Relaxed crystal structures

CeAs (Fm-3m), relaxed in r2SCAN:
{"group": "Fm-3m", "cell": {"a": 6.09}, "sites": [["Ce", "4a", 0, 0, 0], ["As", "4b", 0.5, 0.5, 0.5]]}
